Relaxed structures: F-43m ZnTe(110) on Imma SiB3(010)

2 cells of ZnTe(110) on 1 of SiB3(010), with [001] along [001]; the film is strained by +1.9% and −2.9% in the plane and +0.0% along its normal. The learned potential PET-MAD placed the film on the substrate, for up to three pairs of terminations. DFT then relaxed up to 6 Å on each side of the interface, with the rest of the substrate held and the rest of the film rigid, and the same atoms of each slab alone.

The interface (96 B, 32 Si, 18 Te and 18 Zn atoms), relaxed in r2SCAN+rVV10:
164
Lattice="6.1996 0 0 0 8.3524 0 0 0 57.6" pbc="T T F"
Si 6.019 2.188 6.765
Si 3.727 2.213 7.17
Si 3.08 4.143 8.119
Si 6.197 0.407 8.161
B 6.157 3.218 8.649
B 3.143 0.926 8.654
B 6.153 4.951 8.818
B 3.129 7.538 8.785
B 1.695 0.028 9.123
B 1.396 4.169 9.129
B 4.74 4.168 9.232
B 4.545 8.35 9.229
B 0.944 5.649 10.041
B 2.117 6.888 10.03
B 2.136 1.465 10.073
B 4.071 1.456 10.134
B 0.97 2.712 10.071
B 5.238 5.648 10.106
B 4.059 6.876 10.098
B 5.23 2.706 10.15
B 1.428 4.192 10.948
B 1.664 8.346 10.941
B 4.812 4.184 11.036
B 4.476 8.328 11.031
B 3.067 0.897 11.495
B 0.03 3.274 11.495
B 0.025 5.107 11.497
B 3.06 7.417 11.485
Si 3.115 4.177 12.028
Si 6.176 8.349 12.024
Si 2.706 1.936 13.21
Si 0.394 2.24 13.21
Si 0.394 6.112 13.21
Si 2.706 6.417 13.21
Si 6.184 0 14.406
Si 3.116 4.176 14.406
B 3.084 0.926 14.932
B 0.016 3.25 14.932
B 0.016 5.103 14.932
B 3.084 7.426 14.932
B 4.488 0 15.412
B 4.812 4.176 15.412
B 1.681 0 15.477
B 1.419 4.176 15.477
B 4.062 1.463 16.326
B 5.237 2.713 16.326
B 5.237 5.639 16.326
B 4.062 6.89 16.326
B 2.137 1.463 16.366
B 0.963 2.713 16.366
B 0.963 5.639 16.366
B 2.137 6.89 16.366
B 4.519 0 17.215
B 4.781 4.176 17.215
B 1.712 0 17.28
B 1.388 4.176 17.28
B 3.116 0.926 17.76
B 6.184 3.25 17.76
B 6.184 5.103 17.76
B 3.116 7.426 17.76
Si 0.016 0 18.285
Si 3.084 4.176 18.285
Si 3.494 1.936 19.481
Si 5.806 2.24 19.481
Si 5.806 6.112 19.481
Si 3.494 6.417 19.481
Si 0.016 0 20.677
Si 3.084 4.176 20.677
B 3.116 0.926 21.203
B 6.184 3.25 21.203
B 6.184 5.103 21.203
B 3.116 7.426 21.203
B 1.712 0 21.683
B 4.519 0 21.748
B 1.388 4.176 21.683
B 4.781 4.176 21.748
B 2.137 1.463 22.597
B 4.062 1.463 22.637
B 0.963 2.713 22.597
B 5.237 2.713 22.637
B 0.963 5.639 22.597
B 5.237 5.639 22.637
B 2.137 6.89 22.597
B 4.062 6.89 22.637
B 1.681 0 23.486
B 1.419 4.176 23.486
B 4.488 0 23.551
B 4.812 4.176 23.551
B 3.084 0.926 24.031
B 0.016 3.25 24.031
B 0.016 5.103 24.031
B 3.084 7.426 24.031
Si 6.184 0 24.556
Si 3.116 4.176 24.556
Si 2.706 1.936 25.753
Si 0.394 2.24 25.753
Si 0.394 6.112 25.753
Si 2.706 6.417 25.753
Si 6.191 0.011 26.946
Si 3.107 4.17 26.942
B 3.087 0.93 27.467
B 0.011 3.249 27.456
B 0.009 5.1 27.482
B 3.091 7.438 27.489
B 4.798 4.173 27.937
B 1.681 0.005 28.021
B 4.503 0.013 27.95
B 1.417 4.178 28.011
B 4.07 1.478 28.845
B 5.222 2.704 28.828
B 2.135 1.473 28.899
B 0.967 2.706 28.887
B 0.961 5.641 28.91
B 5.222 5.633 28.864
B 2.142 6.896 28.917
B 4.085 6.907 28.874
B 4.58 0.045 29.779
B 4.705 4.143 29.753
B 1.425 4.184 29.829
B 1.694 8.35 29.842
B 3.13 0.821 30.14
B 6.165 3.392 30.083
B 6.145 5.064 30.295
B 3.158 7.455 30.305
Si 3.073 4.165 30.976
Si 0.042 8.237 30.969
Si 5.705 6.168 31.877
Si 3.386 6.31 31.934
Zn 2.418 3.091 33.014
Te 0.598 1.098 33.254
Zn 2.216 7.276 33.706
Te 0.591 5.19 33.916
Zn 5.237 1.152 35.533
Te 3.537 3.139 35.503
Zn 5.028 5.254 35.812
Te 3.658 7.449 35.84
Te 0.477 1.147 37.759
Zn 2.12 3.171 37.763
Te 0.516 5.258 37.849
Zn 2.018 7.407 37.869
Zn 5.178 1.109 39.96
Te 3.598 3.198 39.959
Zn 5.178 5.286 39.96
Te 3.598 7.375 39.959
Te 0.499 1.11 42.11
Zn 2.078 3.197 42.111
Te 0.499 5.287 42.11
Zn 2.078 7.374 42.111
Zn 5.178 1.109 44.262
Te 3.598 3.198 44.261
Zn 5.178 5.286 44.262
Te 3.598 7.375 44.261
Te 0.475 1.116 46.432
Zn 2.062 3.203 46.38
Te 0.475 5.292 46.432
Zn 2.062 7.379 46.38
Te 3.603 3.209 48.524
Te 3.603 7.386 48.524
Zn 5.194 1.121 48.642
Zn 5.194 5.297 48.642
Zn 1.599 3.208 50.144
Zn 1.599 7.385 50.144
Te 0.333 1.121 50.898
Te 0.333 5.297 50.898

The strained slab of F-43m ZnTe(110) alone (18 Te and 18 Zn atoms), relaxed in r2SCAN+rVV10:
36
Lattice="6.1996 0 0 0 8.3524 0 0 0 30.72" pbc="T T F"
Te 0.386 1.131 6.577
Te 0.386 5.307 6.575
Zn 1.653 3.217 7.328
Zn 1.653 7.394 7.328
Zn 5.245 1.131 8.829
Zn 5.245 5.307 8.829
Te 3.655 3.218 8.948
Te 3.655 7.396 8.948
Te 0.526 1.125 11.042
Te 0.525 5.302 11.042
Zn 2.111 3.213 11.087
Zn 2.112 7.388 11.087
Zn 5.224 1.119 13.207
Te 3.645 3.208 13.206
Zn 5.224 5.295 13.207
Te 3.645 7.384 13.206
Te 0.545 1.12 15.357
Zn 2.124 3.207 15.358
Te 0.545 5.296 15.357
Zn 2.124 7.383 15.358
Zn 5.224 1.119 17.509
Te 3.645 3.208 17.508
Zn 5.224 5.295 17.509
Te 3.645 7.384 17.508
Zn 2.108 3.213 19.627
Zn 2.108 7.389 19.627
Te 0.521 1.125 19.678
Te 0.521 5.302 19.678
Te 3.65 3.219 21.771
Te 3.65 7.395 21.771
Zn 5.241 1.131 21.889
Zn 5.241 5.307 21.889
Zn 1.645 3.218 23.391
Zn 1.645 7.394 23.391
Te 0.379 1.131 24.145
Te 0.379 5.307 24.145
